Relaxed structures: I4/mcm Fe2B(101) on P63/mmc Zr(10-10)

2 cells of Fe2B(101) on 2 of Zr(10-10), with [010] along [0001]; the film is strained by +1.2% and −2.1% in the plane and +0.5% along its normal. The learned potential PET-MAD placed the film on the substrate, for up to three pairs of terminations. DFT then relaxed up to 6 Å on each side of the interface, with the rest of the substrate held and the rest of the film rigid, and the same atoms of each slab alone.

The interface (14 B, 28 Fe and 20 Zr atoms), relaxed in r2SCAN+rVV10:
62
Lattice="0 5.1401 0 -6.4726 0 0 0 0 38.4" pbc="T T F"
Zr -3.252 3.857 7.319
Zr -0.016 3.857 7.319
Zr -4.868 1.286 8.204
Zr -1.632 1.286 8.204
Zr -4.862 3.86 10.004
Zr -1.626 3.86 10.004
Zr -3.243 1.29 10.914
Zr -0.007 1.29 10.914
Zr -3.236 3.855 12.771
Zr 0 3.855 12.771
Zr -4.854 1.285 13.705
Zr -1.618 1.285 13.705
Zr -4.845 3.832 15.575
Zr -1.605 3.849 15.645
Zr -0.002 1.238 16.424
Zr -3.378 1.283 16.462
Zr -2.77 3.736 18.549
Zr -6.053 3.918 18.52
Zr -1.654 1.07 18.907
Zr -4.877 1.445 19.327
Fe -0.658 2.522 20.809
Fe -3.729 4.879 20.791
B -5.188 3.342 21.031
Fe -3.188 2.457 21.237
Fe -0.025 5.029 21.172
B -1.953 0.77 21.268
Fe -5.158 1.578 22.329
Fe -1.898 4.141 22.42
B -3.184 0.757 22.639
B -6.393 3.333 22.596
Fe -4.513 4.199 22.927
Fe -1.236 1.645 22.988
Fe -3.268 2.457 23.993
Fe -0.019 5.007 23.989
B -4.568 0.745 24.29
B -1.347 3.317 24.349
Fe -5.84 2.467 24.536
Fe -2.611 5.043 24.557
Fe -4.568 4.176 25.644
Fe -1.327 1.606 25.653
B -5.855 0.755 25.907
B -2.619 3.325 25.907
Fe -3.92 1.613 26.177
Fe -0.683 4.184 26.177
Fe -5.878 2.466 27.268
Fe -2.641 5.037 27.268
B -0.706 0.755 27.539
B -3.942 3.325 27.539
Fe -2.006 2.466 27.81
Fe -5.243 5.037 27.81
Fe -3.965 1.613 28.901
Fe -0.728 4.184 28.901
B -2.029 0.755 29.171
B -5.265 3.325 29.171
Fe -0.093 1.613 29.442
Fe -3.33 4.184 29.442
Fe -2.052 2.466 30.533
Fe -5.288 5.037 30.533
B -3.352 0.755 30.804
B -0.116 3.325 30.804
Fe -4.653 2.466 31.075
Fe -1.417 5.037 31.075

The strained slab of I4/mcm Fe2B(101) alone (14 B and 28 Fe atoms), relaxed in r2SCAN+rVV10:
42
Lattice="0 5.1401 0 -6.4726 0 0 0 0 24" pbc="T T F"
Fe -0.686 2.402 6.901
Fe -3.922 4.972 6.901
B -2.008 0.729 7.262
Fe -3.257 2.402 7.326
B -5.245 3.299 7.262
Fe -0.021 4.972 7.326
Fe -5.199 1.549 8.43
Fe -1.962 4.119 8.43
B -3.221 0.747 8.747
B -6.457 3.317 8.747
Fe -1.286 1.609 9.043
Fe -4.522 4.179 9.043
Fe -3.282 2.442 10.099
Fe -0.046 5.012 10.099
B -4.582 0.736 10.379
B -1.346 3.306 10.379
Fe -5.865 2.441 10.641
Fe -2.629 5.011 10.641
Fe -1.364 1.592 11.737
Fe -4.6 4.162 11.737
B -5.889 0.733 12
B -2.653 3.303 12
Fe -3.954 1.591 12.271
Fe -0.717 4.161 12.271
Fe -5.912 2.444 13.361
Fe -2.675 5.014 13.361
B -0.74 0.733 13.633
B -3.976 3.303 13.633
Fe -2.041 2.444 13.903
Fe -5.277 5.014 13.903
Fe -3.999 1.591 14.994
Fe -0.762 4.161 14.994
B -2.063 0.733 15.265
B -5.299 3.303 15.265
Fe -0.128 1.591 15.536
Fe -3.364 4.161 15.536
Fe -2.086 2.444 16.626
Fe -5.322 5.014 16.626
B -3.386 0.733 16.897
B -0.15 3.303 16.897
Fe -4.687 2.444 17.168
Fe -1.451 5.014 17.168
